Relaxed structures from a DFT study of SiMe3(NEt2) adsorbed on bare W(110)

They can include metastable forms and reference structures, such as a clean host or a free molecule. Learned potentials proposed many of the starting structures, and made any amorphous part.

A slab (C7H19NSiW64), relaxed in r2SCAN+rVV10 with the first 32 atoms held:
92
Lattice="10.9511 0 0 -3.6504 10.3248 0 0 0 28" pbc="T T F"
W 0.913 1.291 5
W 3.65 1.291 5
W 6.388 1.291 5
W 9.126 1.291 5
W 0 3.872 5
W 2.738 3.872 5
W 5.476 3.872 5
W 8.213 3.872 5
W -0.913 6.453 5
W 1.825 6.453 5
W 4.563 6.453 5
W 7.301 6.453 5
W -1.825 9.034 5
W 0.913 9.034 5
W 3.65 9.034 5
W 6.388 9.034 5
W 0 0 7.235
W 2.738 0 7.235
W 5.476 0 7.235
W 8.213 0 7.235
W -0.913 2.581 7.235
W 1.825 2.581 7.235
W 4.563 2.581 7.235
W 7.301 2.581 7.235
W -1.825 5.162 7.235
W 0.913 5.162 7.235
W 3.65 5.162 7.235
W 6.388 5.162 7.235
W -2.738 7.744 7.235
W 0 7.744 7.235
W 2.738 7.744 7.235
W 5.476 7.744 7.235
W 0.912 1.288 9.472
W 3.649 1.292 9.471
W 6.399 1.284 9.484
W 9.122 1.287 9.482
W 0.002 3.873 9.479
W 2.74 3.872 9.48
W 5.479 3.87 9.475
W 8.212 3.874 9.472
W -0.913 6.453 9.48
W 1.825 6.452 9.479
W 4.565 6.454 9.476
W 7.3 6.455 9.473
W -1.827 9.034 9.473
W 0.911 9.035 9.472
W 3.654 9.034 9.484
W 6.376 9.044 9.488
W 0.004 0.016 11.636
W 2.734 0.002 11.636
W -0.89 2.6 11.608
W 1.834 2.582 11.643
W 4.551 2.584 11.637
W 7.291 2.592 11.641
W -1.821 5.173 11.64
W 0.911 5.164 11.648
W 3.652 5.152 11.641
W 6.388 5.16 11.631
W -2.729 7.745 11.629
W -0.011 7.739 11.64
W 2.727 7.73 11.627
W 5.478 7.734 11.646
W 1.803 10.322 11.616
W 4.564 10.304 11.753
H 6.991 2.106 13.764
H 5.77 0.178 13.915
H 8.783 2.118 13.971
H 5.177 7.675 14.044
H 3.046 8.049 13.984
H 0.332 0.298 14.23
N 7.847 0.266 14.289
C 7.847 1.754 14.4
H 6.834 7.865 14.638
C 2.836 10.11 14.671
C 2.649 8.619 14.838
C 5.785 8.035 14.889
H 1.583 8.401 14.913
C 10.741 0.471 15.168
H -0.319 1.551 15.283
Si 5.504 9.836 15.316
H 6.177 0.272 15.603
H 7.53 3.5 15.558
H 5.525 7.38 15.726
H 3.145 8.227 15.728
C 7.644 2.431 15.752
H 0.45 0.117 15.969
H 6.751 2.094 16.278
H 8.508 2.303 16.403
C 4.999 9.893 17.129
H 3.964 9.601 17.313
H 8.805 0.546 17.584
H 5.632 9.182 17.668

A slab (C7H19NSiW64), relaxed in r2SCAN+rVV10 with the first 32 atoms held:
92
Lattice="10.9511 0 0 -3.6504 10.3248 0 0 0 28" pbc="T T F"
W 0.913 1.291 5
W 3.65 1.291 5
W 6.388 1.291 5
W 9.126 1.291 5
W 0 3.872 5
W 2.738 3.872 5
W 5.476 3.872 5
W 8.213 3.872 5
W -0.913 6.453 5
W 1.825 6.453 5
W 4.563 6.453 5
W 7.301 6.453 5
W -1.825 9.034 5
W 0.913 9.034 5
W 3.65 9.034 5
W 6.388 9.034 5
W 0 0 7.235
W 2.738 0 7.235
W 5.476 0 7.235
W 8.213 0 7.235
W -0.913 2.581 7.235
W 1.825 2.581 7.235
W 4.563 2.581 7.235
W 7.301 2.581 7.235
W -1.825 5.162 7.235
W 0.913 5.162 7.235
W 3.65 5.162 7.235
W 6.388 5.162 7.235
W -2.738 7.744 7.235
W 0 7.744 7.235
W 2.738 7.744 7.235
W 5.476 7.744 7.235
W 0.913 1.289 9.479
W 3.651 1.292 9.473
W 6.39 1.29 9.469
W 9.127 1.291 9.481
W 0.002 3.874 9.477
W 2.736 3.876 9.482
W 5.463 3.879 9.481
W 8.212 3.872 9.473
W 1.835 6.443 9.49
W 4.559 6.449 9.485
W -0.911 6.452 9.473
W 7.302 6.452 9.473
W -1.826 9.034 9.479
W 0.912 9.033 9.473
W 3.649 9.034 9.471
W 6.389 9.034 9.479
W 0.003 0.001 11.65
W 5.473 0.01 11.629
W 8.216 0.008 11.639
W 1.819 2.564 11.626
W 4.555 2.568 11.614
W 7.303 2.567 11.63
W 10.032 2.574 11.64
W 6.402 5.157 11.639
W 9.123 5.157 11.63
W -2.731 7.747 11.643
W -0.012 7.748 11.626
W 2.736 7.761 11.638
W 5.491 7.764 11.614
W -0.912 10.317 11.645
W 0.904 5.153 11.651
W 3.656 5.172 11.747
H 6.11 5.384 13.805
H 2.387 7.436 13.807
H 1.125 5.615 14.041
H 5.409 3.769 14.139
H 4.986 7.278 14.162
H 3.287 2.275 14.373
N 4.11 5.394 14.426
H 0.673 3.947 14.458
C 5.464 4.792 14.508
C 2.952 7.628 14.742
C 1.15 4.853 14.839
C 4.227 6.823 14.82
H 3.175 8.692 14.797
C 3.27 2.683 15.39
Si 2.891 4.503 15.431
H 2.237 7.379 15.53
H 0.52 5.25 15.64
H 7.2 4.36 15.651
C 6.22 4.808 15.832
H 4.62 6.896 15.841
H 2.475 2.156 15.928
H 4.218 2.431 15.87
H 6.385 5.812 16.222
H 5.717 4.211 16.593
C 2.983 5.075 17.219
H 2.723 6.128 17.347
H 3.957 4.912 17.682
H 2.25 4.495 17.787

A slab (C7H19NSiW64), relaxed in r2SCAN+rVV10 with the first 32 atoms held:
92
Lattice="10.9511 0 0 -3.6504 10.3248 0 0 0 28" pbc="T T F"
W 0.913 1.291 5
W 3.65 1.291 5
W 6.388 1.291 5
W 9.126 1.291 5
W 0 3.872 5
W 2.738 3.872 5
W 5.476 3.872 5
W 8.213 3.872 5
W -0.913 6.453 5
W 1.825 6.453 5
W 4.563 6.453 5
W 7.301 6.453 5
W -1.825 9.034 5
W 0.913 9.034 5
W 3.65 9.034 5
W 6.388 9.034 5
W 0 0 7.235
W 2.738 0 7.235
W 5.476 0 7.235
W 8.213 0 7.235
W -0.913 2.581 7.235
W 1.825 2.581 7.235
W 4.563 2.581 7.235
W 7.301 2.581 7.235
W -1.825 5.162 7.235
W 0.913 5.162 7.235
W 3.65 5.162 7.235
W 6.388 5.162 7.235
W -2.738 7.744 7.235
W 0 7.744 7.235
W 2.738 7.744 7.235
W 5.476 7.744 7.235
W 0.913 1.291 9.481
W 3.649 1.293 9.477
W 6.39 1.29 9.469
W 9.125 1.292 9.478
W 0.001 3.871 9.476
W 2.738 3.87 9.488
W 5.463 3.88 9.486
W 8.21 3.874 9.475
W 1.838 6.445 9.48
W 4.559 6.447 9.481
W -0.914 6.454 9.469
W 7.302 6.451 9.475
W -1.824 9.034 9.48
W 0.913 9.034 9.471
W 3.649 9.034 9.473
W 6.389 9.036 9.481
W 8.207 0.009 11.645
W 4.567 2.569 11.625
W 7.31 2.576 11.632
W 10.027 2.578 11.634
W -1.825 5.166 11.639
W 0.902 5.175 11.615
W 6.407 5.162 11.635
W -2.73 7.749 11.64
W -0.004 7.75 11.633
W 2.746 7.754 11.625
W 5.479 7.764 11.616
W -0.912 10.309 11.633
W 1.827 10.316 11.629
W 7.3 10.322 11.643
W 1.821 2.575 11.667
W 3.638 5.152 11.763
H 1.507 3.33 13.845
H 5.889 5.101 13.917
H 5.063 2.051 13.997
H 1.043 5.566 14.048
H 5.256 6.764 14.024
H 3.02 7.203 14.161
N 3.828 5.273 14.336
H 2.267 1.786 14.361
C 5.227 5.775 14.498
C 2.022 2.806 14.676
C 2.916 6.345 14.847
C 5.045 2.575 14.967
C 1.457 5.971 14.981
H 6.021 3.047 15.085
Si 3.578 3.693 15.214
H 0.881 6.872 15.2
H 1.268 2.734 15.465
H 4.965 1.776 15.714
H 1.268 5.243 15.769
H 6.79 6.418 15.778
H 3.276 6.692 15.822
C 5.835 5.901 15.891
H 6.035 4.936 16.352
H 5.216 6.491 16.568
C 3.423 3.993 17.066
H 2.763 4.82 17.332
H 2.994 3.087 17.506
H 4.383 4.165 17.551

A slab (C7H19NSiW64), relaxed in r2SCAN+rVV10 with the first 32 atoms held:
92
Lattice="10.9511 0 0 -3.6504 10.3248 0 0 0 28" pbc="T T F"
W 0.913 1.291 5
W 3.65 1.291 5
W 6.388 1.291 5
W 9.126 1.291 5
W 0 3.872 5
W 2.738 3.872 5
W 5.476 3.872 5
W 8.213 3.872 5
W -0.913 6.453 5
W 1.825 6.453 5
W 4.563 6.453 5
W 7.301 6.453 5
W -1.825 9.034 5
W 0.913 9.034 5
W 3.65 9.034 5
W 6.388 9.034 5
W 0 0 7.235
W 2.738 0 7.235
W 5.476 0 7.235
W 8.213 0 7.235
W -0.913 2.581 7.235
W 1.825 2.581 7.235
W 4.563 2.581 7.235
W 7.301 2.581 7.235
W -1.825 5.162 7.235
W 0.913 5.162 7.235
W 3.65 5.162 7.235
W 6.388 5.162 7.235
W -2.738 7.744 7.235
W 0 7.744 7.235
W 2.738 7.744 7.235
W 5.476 7.744 7.235
W 0.912 1.291 9.479
W 3.652 1.291 9.471
W 6.389 1.291 9.473
W 9.127 1.291 9.479
W -0.002 3.873 9.473
W 2.742 3.876 9.486
W 5.466 3.882 9.49
W 8.211 3.873 9.473
W 1.837 6.446 9.481
W 4.564 6.449 9.481
W -0.911 6.452 9.473
W 7.299 6.451 9.476
W -1.826 9.034 9.481
W 0.911 9.035 9.469
W 3.65 9.033 9.474
W 6.388 9.036 9.479
W 8.213 0.008 11.646
W 1.81 2.558 11.613
W 4.566 2.565 11.639
W 7.313 2.578 11.627
W 10.031 2.577 11.643
W -1.825 5.167 11.631
W 0.897 5.167 11.642
W 6.397 5.172 11.647
W -2.732 7.75 11.641
W -0.002 7.758 11.63
W 2.747 7.758 11.615
W 5.481 7.76 11.626
W -0.915 10.316 11.639
W 1.828 10.316 11.63
W 7.298 10.323 11.65
W 3.646 5.152 11.744
H 4.929 2.912 13.817
H 1.165 4.85 13.767
H 6.157 4.77 14.12
H 1.804 6.495 14.12
H 2.331 3.003 14.154
N 3.15 4.912 14.428
H 3.855 8.051 14.389
C 1.776 5.468 14.482
H 6.519 6.468 14.477
H 4.174 1.641 14.815
C 4.367 2.711 14.752
C 3.07 3.479 14.819
C 6.082 5.555 14.889
C 3.875 7.646 15.407
H 5.071 2.985 15.541
Si 4.321 5.841 15.454
H 0.001 5.838 15.587
H 6.719 5.226 15.716
H 2.669 3.394 15.836
C 0.989 5.417 15.788
H 2.913 7.863 15.876
H 4.644 8.203 15.951
H 0.844 4.405 16.162
H 1.456 6.021 16.566
C 4.218 5.259 17.237
H 4.522 4.219 17.367
H 3.23 5.377 17.682
H 4.914 5.869 17.822

A slab (C7H19NSiW64), relaxed in rev-vdW-DF2 with the first 32 atoms held:
92
Lattice="10.9873 0 0 -3.6624 10.3589 0 0 0 28.0924" pbc="T T F"
W 0.916 1.295 5.016
W 3.662 1.295 5.016
W 6.409 1.295 5.016
W 9.156 1.295 5.016
W 0 3.885 5.016
W 2.747 3.885 5.016
W 5.494 3.885 5.016
W 8.24 3.885 5.016
W -0.916 6.474 5.016
W 1.831 6.474 5.016
W 4.578 6.474 5.016
W 7.325 6.474 5.016
W -1.831 9.064 5.016
W 0.916 9.064 5.016
W 3.662 9.064 5.016
W 6.409 9.064 5.016
W 0 0 7.259
W 2.747 0 7.259
W 5.494 0 7.259
W 8.24 0 7.259
W -0.916 2.59 7.259
W 1.831 2.59 7.259
W 4.578 2.59 7.259
W 7.325 2.59 7.259
W -1.831 5.179 7.259
W 0.916 5.179 7.259
W 3.662 5.179 7.259
W 6.409 5.179 7.259
W -2.747 7.77 7.259
W 0 7.77 7.259
W 2.747 7.77 7.259
W 5.494 7.77 7.259
W 0.916 1.293 9.5
W 3.661 1.296 9.498
W 6.42 1.288 9.511
W 9.151 1.29 9.512
W 0.001 3.885 9.506
W 2.748 3.885 9.506
W 5.497 3.883 9.502
W 8.24 3.886 9.501
W -0.916 6.474 9.507
W 1.832 6.475 9.507
W 4.58 6.474 9.503
W 7.325 6.475 9.499
W -1.832 9.064 9.5
W 0.914 9.065 9.501
W 3.666 9.066 9.514
W 6.398 9.073 9.513
W -0.894 2.607 11.646
W 1.81 10.355 11.648
W 0.004 0.014 11.665
W 2.741 0.001 11.67
W 1.841 2.59 11.676
W 4.567 2.592 11.669
W 7.316 2.599 11.67
W -1.827 5.189 11.675
W 0.914 5.181 11.68
W 3.665 5.17 11.674
W 6.409 5.18 11.664
W -2.74 7.771 11.664
W -0.009 7.765 11.674
W 2.738 7.757 11.664
W 5.496 7.761 11.671
W 4.582 10.338 11.784
H 7.017 2.109 13.796
H 5.79 0.164 14.013
H 3.096 8.095 14.028
H 8.802 2.145 14.106
H 5.288 7.774 14.173
H 0.097 0.776 14.317
N 7.862 0.286 14.424
C 7.841 1.777 14.497
H 6.96 8.044 14.715
C 2.843 10.134 14.783
C 2.688 8.631 14.912
C 5.906 8.15 15.012
H 1.62 8.383 14.988
C 10.712 0.651 15.35
Si 5.526 9.933 15.474
H 7.469 3.563 15.601
H 6.169 0.238 15.729
H -0.422 1.659 15.768
C 7.542 2.486 15.819
H 3.202 8.217 15.791
H 0.532 0.164 15.924
H 5.716 7.471 15.86
H 6.59 2.177 16.272
H 8.346 2.348 16.553
C 4.99 9.924 17.286
H 4.042 9.395 17.462
H 8.564 0.569 17.722
H 5.768 9.387 17.854

A slab (C7H19NSiW64), relaxed in vdW-DF2 with the first 32 atoms held:
92
Lattice="11.2424 0 0 -3.7475 10.5994 0 0 0 28.7448" pbc="T T F"
W 0.937 1.325 5.133
W 3.747 1.325 5.133
W 6.558 1.325 5.133
W 9.369 1.325 5.133
W 0 3.975 5.133
W 2.811 3.975 5.133
W 5.622 3.975 5.133
W 8.431 3.975 5.133
W -0.937 6.625 5.133
W 1.873 6.625 5.133
W 4.684 6.625 5.133
W 7.495 6.625 5.133
W -1.874 9.274 5.133
W 0.937 9.274 5.133
W 3.747 9.274 5.133
W 6.558 9.274 5.133
W 0 0 7.428
W 2.811 0 7.428
W 5.622 0 7.428
W 8.431 0 7.428
W -0.937 2.65 7.428
W 1.873 2.65 7.428
W 4.684 2.65 7.428
W 7.495 2.65 7.428
W -1.874 5.299 7.428
W 0.937 5.299 7.428
W 3.747 5.299 7.428
W 6.558 5.299 7.428
W -2.811 7.95 7.428
W 0 7.95 7.428
W 2.811 7.95 7.428
W 5.622 7.95 7.428
W 0.937 1.324 9.728
W 3.746 1.326 9.728
W 6.559 1.325 9.73
W 9.367 1.323 9.73
W 0 3.974 9.731
W 2.81 3.975 9.731
W 5.621 3.975 9.729
W 8.431 3.974 9.73
W -0.937 6.624 9.731
W 1.874 6.626 9.732
W 4.685 6.625 9.73
W 7.496 6.624 9.728
W -1.873 9.274 9.729
W 0.937 9.276 9.73
W 3.749 9.275 9.731
W 6.558 9.275 9.729
W 0.003 0.004 11.944
W 2.809 0 11.95
W 4.68 2.65 11.947
W -0.928 2.656 11.939
W 6.559 5.302 11.947
W 2.807 7.945 11.948
W 5.622 7.945 11.947
W -2.809 7.951 11.948
W 1.867 10.596 11.94
W 1.877 2.651 11.952
W 7.492 2.655 11.952
W -1.871 5.304 11.951
W 0.937 5.301 11.954
W 3.748 5.297 11.952
W -0.002 7.949 11.953
W 4.685 10.591 11.957
H 7.43 2.239 14.609
H 6.066 8.602 14.931
H 6.019 0.563 15.123
H 9.111 2.26 15.117
H 3.064 8.739 15.077
H -0.069 0.905 15.242
C 8.104 2.023 15.46
N 8.022 0.569 15.739
C 6.611 0.134 15.945
C 5.965 8.634 16.021
H 1.566 9.013 15.975
C 2.64 9.214 15.966
C 10.94 0.819 16.308
H 7.811 4.014 16.27
H 5.196 7.916 16.309
H 6.915 8.29 16.445
C 7.724 2.979 16.614
Si 5.627 10.401 16.616
H -0.359 1.831 16.721
H 0.545 0.316 16.786
H 3.071 8.742 16.85
H 6.197 0.559 16.872
H 6.697 2.824 16.951
H 8.39 2.847 17.471
C 5.281 10.346 18.485
H 4.362 9.8 18.715
H 8.929 0.752 18.903
H 6.098 9.845 19.013
